Relaxed structures: Hf3MoRu2

The outermost plane of Ru on both faces of a (110) film of Hf3MoRu2 was replaced by Fe, Co or Ir. The film has 30 atoms in its cell. They relaxed, at the in-plane lattice that an earlier step gave it.

A (110) film of Hf3MoRu2, about 11 Å thick, relaxed in PBEsol:
30
Lattice="9.7982 0 0 0 4.5496 0 0 0 22.0993" pbc="T T F"
Hf 0 2.275 6.499
Hf 3.182 2.275 6.516
Hf 6.616 2.275 6.516
Mo 4.899 0 6.588
Ru 1.628 0 6.663
Ru 8.17 0 6.663
Mo 4.899 2.275 8.71
Hf 0 0 8.774
Hf 3.22 0 8.784
Hf 6.578 0 8.784
Ru 1.593 2.275 8.766
Ru 8.205 2.275 8.766
Ru 1.593 0 11.05
Mo 4.899 0 11.05
Ru 8.205 0 11.05
Hf 0 2.275 11.05
Hf 3.234 2.275 11.05
Hf 6.564 2.275 11.05
Hf 0 0 13.326
Hf 3.22 0 13.315
Hf 6.578 0 13.315
Ru 1.593 2.275 13.333
Ru 8.205 2.275 13.333
Mo 4.899 2.275 13.389
Ru 1.628 0 15.436
Ru 8.17 0 15.436
Mo 4.899 0 15.511
Hf 0 2.275 15.6
Hf 3.182 2.275 15.583
Hf 6.616 2.275 15.583

A (110) film of Hf3MoRu2, about 11 Å thick, relaxed in r2SCAN:
30
Lattice="9.7982 0 0 0 4.5496 0 0 0 22.0993" pbc="T T F"
Mo 4.899 0 6.421
Hf 0 2.275 6.459
Hf 3.199 2.275 6.473
Hf 6.599 2.275 6.473
Ru 1.632 0 6.6
Ru 8.167 0 6.6
Hf 3.233 0 8.744
Hf 6.565 0 8.744
Ru 1.593 2.275 8.742
Mo 4.899 2.275 8.714
Ru 8.205 2.275 8.742
Hf 0 0 8.752
Ru 1.592 0 11.05
Mo 4.899 0 11.05
Ru 8.206 0 11.05
Hf 0 2.275 11.05
Hf 3.236 2.275 11.05
Hf 6.562 2.275 11.05
Hf 0 0 13.348
Hf 3.233 0 13.355
Hf 6.565 0 13.355
Ru 1.593 2.275 13.357
Mo 4.899 2.275 13.386
Ru 8.205 2.275 13.357
Ru 1.632 0 15.499
Ru 8.167 0 15.499
Hf 0 2.275 15.64
Hf 3.199 2.275 15.626
Hf 6.599 2.275 15.626
Mo 4.899 0 15.678

A (110) film of Hf3MoRu2, about 11 Å thick, with Fe for the outermost Ru, spin-polarized, relaxed in PBEsol:
30
Lattice="9.7982 0 0 0 4.5496 0 0 0 22.1043" pbc="T T F"
Hf 3.153 2.275 6.531
Hf 6.646 2.275 6.531
Mo 4.899 0 6.628
Hf 0 2.275 6.55
Fe 1.599 0 6.731
Fe 8.199 0 6.731
Mo 4.899 2.275 8.686
Hf 0 0 8.777
Hf 3.209 0 8.789
Hf 6.59 0 8.789
Ru 1.593 2.275 8.767
Ru 8.206 2.275 8.767
Ru 1.596 0 11.052
Mo 4.899 0 11.052
Ru 8.202 0 11.052
Hf 0 2.275 11.052
Hf 3.239 2.275 11.052
Hf 6.559 2.275 11.052
Hf 0 0 13.328
Hf 3.209 0 13.315
Hf 6.59 0 13.315
Ru 1.593 2.275 13.337
Ru 8.206 2.275 13.337
Mo 4.899 2.275 13.418
Fe 1.599 0 15.373
Fe 8.199 0 15.373
Mo 4.899 0 15.476
Hf 0 2.275 15.554
Hf 3.153 2.275 15.574
Hf 6.646 2.275 15.574

A (110) film of Hf3MoRu2, about 11 Å thick, with Fe for the outermost Ru, spin-polarized, relaxed in r2SCAN (doubtful):
30
Lattice="9.7982 0 0 0 4.5496 0 0 0 22.1043" pbc="T T F"
Mo 4.899 0 6.524
Hf 0 2.275 6.481
Hf 3.19 2.275 6.453
Hf 6.608 2.275 6.453
Fe 1.607 0 6.563
Fe 8.192 0 6.563
Ru 1.589 2.275 8.723
Mo 4.899 2.275 8.685
Ru 8.209 2.275 8.723
Hf 0 0 8.758
Hf 3.23 0 8.759
Hf 6.568 0 8.759
Ru 1.585 0 11.052
Mo 4.899 0 11.052
Ru 8.213 0 11.052
Hf 0 2.275 11.052
Hf 3.235 2.275 11.052
Hf 6.563 2.275 11.052
Hf 0 0 13.346
Hf 3.23 0 13.345
Hf 6.568 0 13.345
Ru 1.589 2.275 13.381
Mo 4.899 2.275 13.419
Ru 8.209 2.275 13.381
Fe 1.607 0 15.541
Fe 8.192 0 15.541
Mo 4.899 0 15.58
Hf 0 2.275 15.623
Hf 3.19 2.275 15.652
Hf 6.608 2.275 15.652

A (110) film of Hf3MoRu2, about 11 Å thick, with Co for the outermost Ru, relaxed in PBEsol:
30
Lattice="9.7982 0 0 0 4.5496 0 0 0 22.1043" pbc="T T F"
Hf 0 2.275 6.55
Hf 3.154 2.275 6.534
Hf 6.644 2.275 6.534
Mo 4.899 0 6.627
Co 1.596 0 6.798
Co 8.202 0 6.798
Mo 4.899 2.275 8.682
Hf 0 0 8.778
Hf 3.215 0 8.783
Hf 6.584 0 8.783
Ru 1.585 2.275 8.759
Ru 8.213 2.275 8.759
Ru 1.594 0 11.052
Mo 4.899 0 11.052
Ru 8.204 0 11.052
Hf 0 2.275 11.052
Hf 3.238 2.275 11.052
Hf 6.561 2.275 11.052
Hf 0 0 13.326
Hf 3.215 0 13.321
Hf 6.584 0 13.321
Ru 1.585 2.275 13.345
Ru 8.213 2.275 13.345
Mo 4.899 2.275 13.422
Co 1.596 0 15.306
Co 8.202 0 15.306
Mo 4.899 0 15.478
Hf 0 2.275 15.555
Hf 3.154 2.275 15.57
Hf 6.644 2.275 15.57

A (110) film of Hf3MoRu2, about 11 Å thick, with Co for the outermost Ru, relaxed in r2SCAN:
30
Lattice="9.7982 0 0 0 4.5496 0 0 0 22.1043" pbc="T T F"
Mo 4.899 0 6.544
Hf 0 2.275 6.485
Hf 3.14 2.275 6.477
Hf 6.658 2.275 6.477
Co 1.591 0 6.744
Co 8.207 0 6.744
Mo 4.899 2.275 8.644
Ru 1.583 2.275 8.734
Ru 8.215 2.275 8.734
Hf 0 0 8.756
Hf 3.218 0 8.752
Hf 6.581 0 8.752
Ru 1.593 0 11.052
Mo 4.899 0 11.052
Ru 8.205 0 11.052
Hf 0 2.275 11.052
Hf 3.241 2.275 11.052
Hf 6.557 2.275 11.052
Hf 0 0 13.349
Hf 3.218 0 13.352
Hf 6.581 0 13.352
Ru 1.583 2.275 13.371
Ru 8.215 2.275 13.371
Mo 4.899 2.275 13.46
Co 1.591 0 15.36
Co 8.207 0 15.36
Mo 4.899 0 15.561
Hf 0 2.275 15.619
Hf 3.14 2.275 15.627
Hf 6.658 2.275 15.627

A (110) film of Hf3MoRu2, about 11 Å thick, with Ir for the outermost Ru, relaxed in PBEsol:
30
Lattice="9.7982 0 0 0 4.5496 0 0 0 22.1043" pbc="T T F"
Hf 0 2.275 6.439
Hf 3.173 2.275 6.483
Hf 6.625 2.275 6.483
Mo 4.899 0 6.584
Ir 1.613 0 6.665
Ir 8.185 0 6.665
Mo 4.899 2.275 8.683
Hf 0 0 8.793
Hf 3.233 0 8.786
Hf 6.565 0 8.786
Ru 1.583 2.275 8.761
Ru 8.216 2.275 8.761
Ru 1.596 0 11.052
Mo 4.899 0 11.052
Ru 8.202 0 11.052
Hf 0 2.275 11.052
Hf 3.238 2.275 11.052
Hf 6.561 2.275 11.052
Hf 0 0 13.312
Hf 3.233 0 13.318
Hf 6.565 0 13.318
Ru 1.583 2.275 13.343
Ru 8.216 2.275 13.343
Mo 4.899 2.275 13.421
Ir 1.613 0 15.439
Ir 8.185 0 15.439
Mo 4.899 0 15.52
Hf 3.173 2.275 15.621
Hf 6.625 2.275 15.621
Hf 0 2.275 15.666

A (110) film of Hf3MoRu2, about 11 Å thick, with Ir for the outermost Ru, relaxed in r2SCAN:
30
Lattice="9.7982 0 0 0 4.5496 0 0 0 22.1043" pbc="T T F"
Mo 4.899 0 6.44
Hf 0 2.275 6.388
Hf 3.184 2.275 6.435
Hf 6.614 2.275 6.435
Ir 1.62 0 6.616
Ir 8.179 0 6.616
Hf 3.243 0 8.75
Hf 6.555 0 8.75
Ru 1.584 2.275 8.737
Mo 4.899 2.275 8.674
Ru 8.215 2.275 8.737
Hf 0 0 8.77
Ru 1.594 0 11.052
Mo 4.899 0 11.052
Ru 8.204 0 11.052
Hf 0 2.275 11.052
Hf 3.24 2.275 11.052
Hf 6.558 2.275 11.052
Hf 0 0 13.335
Hf 3.243 0 13.355
Hf 6.555 0 13.355
Ru 1.584 2.275 13.367
Mo 4.899 2.275 13.43
Ru 8.215 2.275 13.367
Ir 1.62 0 15.488
Ir 8.179 0 15.488
Mo 4.899 0 15.665
Hf 0 2.275 15.717
Hf 3.184 2.275 15.67
Hf 6.614 2.275 15.67
